Relaxed structures: amorphous Ag13Te60S27

A learned potential made each cell by melting and quenching, and DFT then relaxed it at 0 K.

A cell of the glass, with its volume free (Ag12S26Te58), relaxed in r2SCAN+rVV10:
96
Lattice="14.1506 0 0 0 14.1506 0 0 0 14.1506" pbc="T T T"
Te 9.376 10.17 0.03
Te 4.216 6.317 0.319
Te 2.834 10.32 0.381
S 10.552 0.776 0.463
S 12.269 7.124 0.491
Te 4.25 2.252 0.625
Te 10.802 3.197 0.562
Ag 8.018 0.816 0.721
Te 8.57 5.568 1.027
Te 13.571 10.847 1.053
Te 5.523 12.329 1.28
Ag 1.486 12.83 1.338
S 0.337 4.483 1.782
S 7.226 7.655 1.9
S 6.352 2.333 1.981
S 11.595 11.768 2.038
Te 11.264 8.405 2.261
Te 11.903 0.201 2.516
Te 4.745 9.907 2.528
S 6.315 4.306 2.629
Te 0.763 6.559 2.811
Te 7.702 13.094 2.781
Te 1.714 2.271 2.862
Ag 12.121 3.7 2.9
Te 3.584 6.631 3.133
Te 3.107 13.865 3.287
Te 0.914 10.008 3.379
Te 10.746 6.144 3.945
S 7.453 7.769 3.874
S 10.348 0.02 4.227
S 9.301 3.686 4.343
S 8.726 9.439 4.391
Te 2.927 3.793 4.858
Ag 3.71 10.974 4.88
Te 6.544 0.623 4.98
Te 7.042 4.057 4.984
S 13.272 3.199 5.056
Te 12.965 10.228 5.134
Te 13.485 13.209 5.118
Ag 0.546 5.42 5.349
Te 12.598 7.193 5.818
Te 6.232 12.118 5.867
Te 2.014 13.113 5.86
Ag 9.859 1.895 5.974
S 9.199 8.888 6.273
Te 2.968 8.745 6.455
S 12.113 3.077 6.733
Te 1.991 2.271 7.232
Te 9.893 11.914 7.3
Te 6.783 9.186 7.531
Te 3.903 5.67 7.697
S 7.293 5.734 7.691
Te 5.78 1.622 7.769
Te 13.174 0.863 7.871
S 7.763 3.786 7.9
Te 1.098 5.197 8.073
Te 4.725 13.126 8.129
Te 9.838 0.413 8.304
Te 11.301 5.546 8.256
Te 12.308 10.453 8.357
Te 4.134 9.841 8.739
Te 0.675 8.107 8.835
Te 0.622 12.681 8.917
S 10.219 7.505 9.317
Te 8.047 11.087 9.437
Ag 7.209 13.982 9.444
Te 4.491 4.05 9.931
Te 7.831 6.949 9.908
Te 2.534 0.382 9.953
Te 10.792 3.46 10.271
Te 13.242 2.079 10.441
Ag 1.808 3.233 10.479
Ag 2.822 8.379 10.807
Te 11.459 10.094 10.971
S 8.427 5.011 11.116
S 5.884 10.849 11.099
Te 4.902 6.471 11.283
Te 13.403 7.555 11.269
Te 9.676 13.25 11.478
Te 1.476 10.92 11.74
Ag 5.747 13.164 12.012
Te 0.614 5.255 12.131
Te 12.412 12.502 12.054
Te 7.279 1.238 12.154
Te 2.9 13.15 12.476
Ag 12.206 4.269 12.58
S 6.056 9.445 12.641
S 5.435 2.879 12.691
S 7.945 8.727 12.661
S 2.095 2.31 13.015
Ag 6.774 5.006 13.146
Te 10.413 6.513 13.15
S 8.526 12.266 13.436
Te 1.907 7.551 13.523
S 14.016 0.048 14.112
S 0.387 1.998 14.051

A cell of the glass, with its volume free (Ag14S27Te60), relaxed in r2SCAN+rVV10:
101
Lattice="14.4268 0 0 0 14.4268 0 0 0 14.4268" pbc="T T T"
Te 14.174 3.614 0.02
Te 2.232 2.322 0.236
Te 4.772 10.008 0.332
S 8.031 6.195 0.5
Te 11.844 0.928 1.217
Ag 0.17 0.449 1.591
Te 8.648 1.907 1.728
Te 5.908 2.799 1.704
Te 13.97 10.562 1.728
Te 6.416 12.322 1.715
Ag 10.534 12.934 1.696
S 11.203 4.88 1.926
S 11.216 6.865 2.446
S 3.13 3.603 2.713
Te 2.456 6.897 2.737
Te 13.804 6.928 2.659
Te 11.08 10.414 2.81
Te 4.218 0.138 2.851
Te 2.594 9.726 2.884
Te 1.882 12.943 2.875
Te 8.364 13.976 3.161
S 8.51 10.165 3.452
Ag 9.904 3.349 3.86
Te 14.272 1.764 4.021
S 3.103 2.111 4.08
Te 6.732 4.102 4.272
Ag 13.89 4.528 4.266
S 11.646 11.976 4.502
Te 11.617 1.135 4.632
Te 5.56 6.697 4.593
Te 4.966 9.812 4.66
S 11.479 4.954 5.161
Ag 5.26 13.677 5.231
S 2.191 6.978 5.27
Te 14.159 7.829 5.611
Te 1.054 13.062 5.732
Te 8.343 10.035 5.79
S 11.626 8.594 5.865
Te 5.999 1.966 6.009
Te 1.799 4.542 6.085
Ag 0.666 10.334 6.377
Ag 8.859 4.111 6.466
S 8.79 6.64 6.473
Te 7.436 12.617 6.527
S 8.312 1.691 6.708
Te 12.196 10.695 6.669
S 3.221 13.272 6.704
Te 3.47 9.813 7.001
Te 6.687 7.323 7.327
Te 11.772 1.482 7.391
Te 11.887 4.327 7.475
Te 1.112 2.168 7.976
Te 5.504 4.869 8.325
Te 0.529 5.895 8.316
Te 9.986 13.072 8.579
Te 3.52 0.763 8.715
Ag 9.729 5.814 8.664
S 2.332 7.507 8.756
Te 5.667 11.476 8.774
Ag 8.314 1.246 9.215
Te 0.367 13.157 9.306
Te 8.754 9.969 9.399
Te 1.115 10.509 9.428
S 7.85 7.732 9.8
Te 7.679 4.06 9.861
Te 2.184 4.023 10.005
Te 11.569 9.49 10.094
Te 6.194 13.948 10.163
Te 12.392 2.857 10.302
Te 12.197 12.703 10.298
Te 3.955 6.611 10.595
S 3.846 2.259 10.81
Te 11.09 6.791 10.801
S 4.525 10.834 11.027
Te 13.855 6.94 11.096
Ag 8.603 12.535 11.084
S 10.338 3.491 11.423
Ag 0.032 4.045 11.763
Te 9.185 1.385 12.021
Ag 6.128 2.949 12.025
Ag 3.943 13.227 12.037
Te 1.828 0.724 12.208
Ag 1.125 10.069 12.21
S 2.825 8.061 12.361
Te 6.461 10.47 12.508
S 5.549 5.43 12.555
Te 11.71 0.298 12.866
S 8.033 7.303 13.154
S 9.617 8.55 13.339
Te 10.088 12.116 13.439
Te 0.041 13.456 13.622
Te 6.497 13.616 13.607
Te 13.195 9.626 13.708
S 5.419 1.439 13.908
Te 2.586 11.74 13.961
Te 2.492 6.38 14.091
Te 13.768 6.725 14.112
S 8.749 4.422 14.293
S 10.851 4.651 14.348
S 4.916 6.08 14.386
S 8.801 10.136 14.424

A cell of the glass, with its volume free (Ag12S27Te59), relaxed in r2SCAN+rVV10:
98
Lattice="14.3059 0 0 0 14.3059 0 0 0 14.3059" pbc="T T T"
Te 1.579 7.024 0.317
S 3.532 2.988 0.61
S 3.391 12.883 0.793
Te 13.14 7.284 0.904
Te 2.2 9.718 0.95
Te 14.242 3.111 0.96
Ag 7.221 7.08 0.981
Te 12.609 13.385 1.136
S 6.854 9.706 1.357
Te 5.312 13.787 1.647
Te 6.058 4.667 1.801
Te 9.879 4.493 1.951
Te 9.813 7.316 2.012
S 9.001 14.132 2.35
Ag 1.562 4.754 2.531
S 3.922 8.932 2.653
S 9.734 10.613 2.741
Te 0.708 14.29 2.744
S 5.471 10.21 2.803
S 12.001 4.093 2.979
Te 11.133 0.62 3.24
Te 3.716 1.487 3.516
Te 13.533 6.332 3.511
Te 3.972 5.797 3.583
Te 12.02 10.584 3.58
Te 1.341 11.624 3.657
Ag 6.338 2.797 3.886
Te 8.324 12.437 4.012
S 0.792 8.258 4.305
Te 8.492 4.592 4.777
Te 14.015 1.273 4.96
Ag 11.984 12.858 5.052
Te 7.713 7.675 5.239
Te 4.323 13.705 5.231
Te 7.064 0.531 5.315
Ag 2.094 2.844 5.433
Te 11.408 8.747 5.623
Te 4.696 4.273 5.79
Te 2.141 6.921 5.822
S 0.691 4.905 5.905
Te 11.011 5.03 6.005
Te 9.869 1.655 6.083
S 4.267 8.873 6.069
Te 0.996 11.887 6.363
Te 7.473 10.216 6.52
Te 6.525 6.168 7.31
Ag 3.451 10.893 7.288
Ag 13.573 13.951 7.298
Te 10.743 13.653 7.386
S 3.026 1.876 7.697
Te 14.156 9.365 7.713
Te 10.106 10.142 7.664
S 4.719 7.897 7.798
S 10.23 6.315 7.948
Te 6.011 2.207 8.301
Te 13.978 5.619 8.34
Te 13.64 2.779 8.395
S 7.02 13.117 8.351
Te 4.538 12.936 8.791
Te 8.627 2.851 9.033
S 2.662 3.385 8.98
S 1.817 9.519 9.06
Ag 6.528 9.516 9.145
S 12.683 10.466 9.109
Te 4.895 4.479 9.641
Te 0.905 14.173 9.618
S 10.71 5.322 9.681
Ag 10.253 0.568 9.91
Te 7.716 7.273 10.239
S 7.811 13.347 10.179
S 12.519 5.98 10.383
Ag 1.647 11.577 10.402
Te 2.314 6.493 10.54
Te 4.661 10.891 10.725
Te 8.779 11.066 10.68
Te 12.247 2.372 10.811
Ag 2.427 2.441 11.31
Te 11.176 12.494 11.322
S 8.172 3.271 11.503
Te 4.662 0.773 11.69
Te 10.543 8.484 11.81
Te 13.72 0.09 11.995
Te 13.416 8.468 11.977
Te 1.154 4.701 12.279
Te 4.044 7.883 12.446
S 8.566 1.605 12.553
Te 6.4 6.485 12.572
Ag 3.699 12.65 12.639
S 0.911 12.172 12.732
Te 10.763 2.02 13.745
Te 1.741 1.566 13.848
S 10.689 4.396 13.81
Te 13.782 10.495 13.811
Te 10.172 12.736 13.904
Te 5.565 2.05 13.976
S 6.175 10.73 13.952
S 6.882 12.599 14.154
Te 10.076 9.644 14.259

A cell of the glass, with its volume free (Ag14S27Te61), relaxed in r2SCAN+rVV10:
102
Lattice="14.4787 0 0 0 14.4787 0 0 0 14.4787" pbc="T T T"
S 7.495 13.783 0.126
Te 11.579 0.223 0.207
Te 2.241 5.661 0.226
Te 3.798 0.006 0.275
Te 9.85 8.945 0.499
S 12.908 12.539 0.492
Ag 3.216 9.246 1.122
S 8.612 12.486 1.225
Ag 0.86 12.945 1.357
Te 0.536 8.499 1.478
S 7.433 10.829 1.543
Te 6.525 1.028 1.766
S 11.973 11.329 1.842
Ag 13.109 3.37 1.928
Te 4.82 5.556 1.96
Te 3.29 11.89 2.351
Te 9.143 1.708 2.79
Te 1.056 4.226 2.937
Te 12.301 0.949 2.979
Te 11.353 5.404 2.958
S 0.276 0.337 3.118
Ag 10.422 8.268 3.141
Te 14.253 10.765 3.32
Te 8.533 4.721 3.439
S 7.807 7.189 3.416
Ag 5.398 13.665 3.536
Te 14.15 6.831 3.637
Te 3.621 7.75 3.589
Te 5.43 3.459 3.76
Te 3.452 1.49 3.909
Te 6.312 11.015 3.964
Te 9.123 10.66 4.373
Te 2.384 10.57 4.71
Te 12.368 8.933 5.015
S 0.479 14.043 5.009
Te 8.111 14.393 5.124
S 7.056 7.823 5.192
S 12.188 4.911 5.272
S 13.628 12.55 5.264
S 5.135 7.123 5.446
Te 0.277 3.421 5.573
Te 10.823 13.788 5.726
S 2.5 2.335 6.046
Ag 8.552 4.165 6.223
S 4.749 13.027 6.283
Te 6.801 1.944 6.619
Te 11.048 3.041 6.647
S 5.569 11.114 6.555
Te 10.69 6.995 6.651
Te 1.335 6.323 6.831
Te 9.877 11.229 6.974
Te 4.657 4.168 7.457
Te 1.763 9.04 7.715
Ag 1.324 1.098 7.886
Te 6.939 5.813 7.975
S 4.402 13.792 8.107
Te 8.949 8.601 8.162
Ag 7.404 11.625 8.203
Te 10.164 0.618 8.309
S 13.966 9.45 8.335
Te 13.032 0.394 8.444
Te 1.919 12.936 8.374
Te 13.132 6.121 8.574
Ag 10.006 4.493 8.8
Te 13.56 11.857 8.97
Ag 7.053 1.634 9.495
Te 1.208 5.525 9.687
Te 5.466 8.3 9.685
Te 4.53 2.761 9.838
Te 1.259 2.537 10.306
Te 7.756 5.103 10.484
S 11.626 5.752 10.481
S 10.225 10.929 10.534
S 6.944 12.353 10.516
Te 10.852 8.241 10.604
Te 9.456 2.293 10.717
Te 3.936 10.368 10.668
Te 13.033 1.908 10.941
Ag 8.456 14.184 11.225
Te 1.683 13.921 11.266
S 3.989 13.461 11.432
Ag 7.727 7.843 11.499
Ag 14.218 11.814 11.647
S 2.166 9.049 11.756
Te 7.992 10.722 12.015
Ag 4.858 7.098 12.097
S 10.802 13.885 12.192
Te 5.223 1.106 12.533
Te 3.762 4.643 12.462
S 12.546 8.747 12.485
Te 11.556 11.572 12.504
Te 0.011 5.789 12.875
Te 5.314 10.819 13.256
Te 1.434 10.622 13.493
Te 13.374 3.357 13.599
Te 6.106 3.694 13.645
Te 10.412 5.029 13.93
S 1.565 0.288 13.962
Te 8.093 6.776 14.121
S 5.163 8.624 14.128
S 11.909 7.872 14.225
Te 9.276 2.527 14.319

A cell of the glass, with its volume free (Ag12S27Te59), relaxed in r2SCAN+rVV10:
98
Lattice="14.3305 0 0 0 14.3305 0 0 0 14.3305" pbc="T T T"
S 5.454 3.335 0.051
S 12.471 8.776 0.137
Te 5.423 5.891 0.312
Te 5.949 13.904 0.276
Te 5.047 9.15 0.376
Te 1.53 8.25 0.729
Ag 8.092 4.984 0.833
Te 11.678 6.281 0.906
S 1.793 4.674 1.09
Ag 14.145 10.333 1.529
Te 9.407 0.51 1.553
Te 7.15 10.295 1.746
Te 12.007 12.264 1.727
Te 2.925 0.623 1.76
Te 14.297 14.186 1.976
Te 0.156 6.198 2.234
S 10.982 4.237 2.347
Te 3.014 3.532 2.795
Te 3.454 8.701 2.967
Te 4.968 5.957 3.136
S 10.257 8.62 3.099
Te 7.049 3.876 3.265
Te 2.703 12.668 3.446
Te 6.114 0.747 3.85
Ag 13.184 1.332 3.993
Te 10.312 1.479 4.002
Te 7.225 8.584 3.973
Te 0.015 3.841 4.325
Te 14.032 9.718 4.346
Te 9.525 10.524 4.368
Ag 12.036 7.619 4.501
Te 12.144 11.97 4.538
Te 11.738 4.823 4.653
Te 5.163 12.72 4.82
S 5.083 9.225 4.929
Te 1.634 7.411 5.057
Ag 1.396 14.184 5.321
S 4.476 2.206 5.371
Te 8.412 4.885 5.518
Te 9.652 13.752 5.87
S 3.455 0.964 6.493
Te 1.738 11.234 6.536
Te 13.467 0.435 6.662
Te 5.078 5.819 6.718
Te 7.153 0.192 6.922
S 12.874 7.362 7.106
S 7.64 8.435 7.115
Te 10.431 8.073 7.213
Te 6.567 3.485 7.306
S 7.297 10.443 7.37
Te 0.293 2.869 7.55
Te 2.343 8.521 7.487
Te 12.111 4.581 7.918
S 9.691 5.851 7.987
S 12.62 10.39 8.085
Te 2.703 5.455 8.207
S 8.927 11.264 8.256
S 3.217 12.191 8.316
Te 10.4 2.384 8.398
Ag 6.686 6.899 8.896
Te 13.82 8.38 9.248
S 7.737 0.344 9.306
S 12.261 11.996 9.259
Ag 14.241 13.593 9.288
Te 4.446 3.009 9.568
Ag 8.435 3.88 9.678
Te 5.161 10.147 9.767
S 0.348 5.843 9.928
Ag 9.297 9.265 9.948
S 2.046 12.209 10.015
Te 0.529 1.849 10.163
Te 5.447 0.349 10.373
Ag 8.457 12.27 10.579
Te 11.651 1.256 10.662
Te 6.112 4.92 10.742
Te 11.457 7.697 11.035
Te 2.616 9.648 11.068
Te 6.928 8.488 11.225
S 11.645 5.153 11.329
Te 10.956 10.999 11.52
S 3.302 7.254 11.716
Ag 5.842 11.939 11.659
S 9.601 0.366 11.834
S 9.758 4.692 11.778
Te 2.599 0.112 11.875
Te 1.082 6.482 12.137
Ag 13.847 8.916 12.264
S 8.337 1.773 12.588
S 4.059 3.254 12.882
Te 12.591 13.209 13.035
Te 0.42 11.417 13.152
S 2.421 2.154 13.384
Te 7.932 12.303 13.44
Te 3.787 12.445 13.625
Te 9.283 7.151 13.689
S 13.769 0.809 14.151
Te 9.752 2.967 14.18
Te 10.275 9.791 14.309

A cell of the glass, with its volume free (Ag14S27Te61), relaxed in r2SCAN+rVV10:
102
Lattice="14.4443 0 0 0 14.4443 0 0 0 14.4443" pbc="T T T"
Te 6.867 11.427 -0.001
S 3.235 13.167 0.027
S 0.577 2.058 0.204
Ag 14.055 14.169 0.263
S 12.79 4.437 0.476
Te 9.844 2.205 0.712
Te 13.918 10.137 0.684
Ag 6.715 4.912 1.048
S 13.192 6.34 1.014
S 6.158 9.39 0.97
Ag 3.749 9.445 1.29
Te 9.738 10.623 1.46
S 2.682 11.897 1.496
S 14.083 3.207 1.588
Te 6.354 13.595 1.832
S 4.916 6.46 1.949
Ag 9.031 6.555 1.861
Ag 2.8 4.975 2.009
Te 3.594 2.332 2.201
Te 1.451 8.446 2.359
S 8.972 2.05 2.9
Te 6.534 2.734 2.875
Te 14.012 13.134 2.875
Te 12.068 9.978 2.961
Te 11.629 6.775 3.121
S 11.485 4.282 3.276
Te 7.811 8.489 3.399
Ag 3.535 12.983 3.693
Te 12.054 0.408 3.791
Te 1.565 0.469 3.947
Te 0.972 5.729 4.03
S 5.243 11.178 3.957
Te 9.126 12.88 4.097
Te 5.53 6.873 4.202
Te 1.633 10.259 4.462
Ag 3.89 8.936 5.172
Te 3.616 2.454 5.307
Ag 5.901 4.137 5.293
Te 0.053 3.512 5.648
Te 11.589 3.969 5.639
Te 9.457 7.587 5.607
Te 6.858 11.839 5.563
Te 5.105 14.424 5.63
Te 10.375 10.861 5.671
Te 8.656 4.823 5.85
Te 14.014 8.674 5.952
Te 2.713 6.331 6.171
Te 9.124 1.783 6.446
Te 12.243 14.429 6.526
Te 0.63 0.056 6.699
Te 12.996 11.072 6.91
S 5.563 8.974 7.149
Te 2.892 12.325 7.356
S 12.819 6.779 7.497
Ag 1.932 2.935 7.612
S 5.774 3.961 7.879
Ag 0.554 5.444 7.863
Te 6.853 1.188 7.967
Ag 9.47 4.138 8.474
S 11.905 2.871 8.665
Te 4.459 7.46 8.708
Te 1.219 10.509 8.688
Te 5.1 11.153 8.681
Te 8.419 13.326 8.734
S 4.027 3.629 8.869
Te 8.633 8.867 8.866
Te 12.326 7.699 9.644
S 13.221 3.961 9.781
Te 9.722 6.555 9.89
Te 11.751 11.518 10.038
Te 4.086 1.113 10.131
Te 6.48 5.808 10.164
Te 1.378 1.789 10.277
Te 1.922 5.846 10.343
Te 13.544 13.61 10.375
Te 8.27 2.545 10.454
Te 11.022 0.954 10.555
Ag 4.63 9.324 10.872
Te 4.638 12.789 11.147
Te 1.499 11.805 11.244
Te 7.445 9.812 11.314
Te 7.393 13.563 11.307
Te 0.478 8.033 11.365
S 12.081 4.333 11.469
S 12.056 2.474 12.286
Te 1.429 3.882 12.436
Ag 7.209 3.919 12.455
Te 6.845 7.297 12.498
S 10.898 8.958 12.74
Te 10.673 11.745 12.681
S 10.468 14.244 12.736
Te 2.746 9.174 12.839
S 1.696 13.688 13.273
S 5.011 4.175 13.535
S 3.49 6.852 13.513
Ag 13.113 8.012 13.497
Te 4.102 2.005 13.762
S 12.75 12.081 13.973
Te 6.818 0.958 14.238
Te 9.221 4.776 14.241
S 1.826 5.944 14.264
S 9.673 8.663 14.382
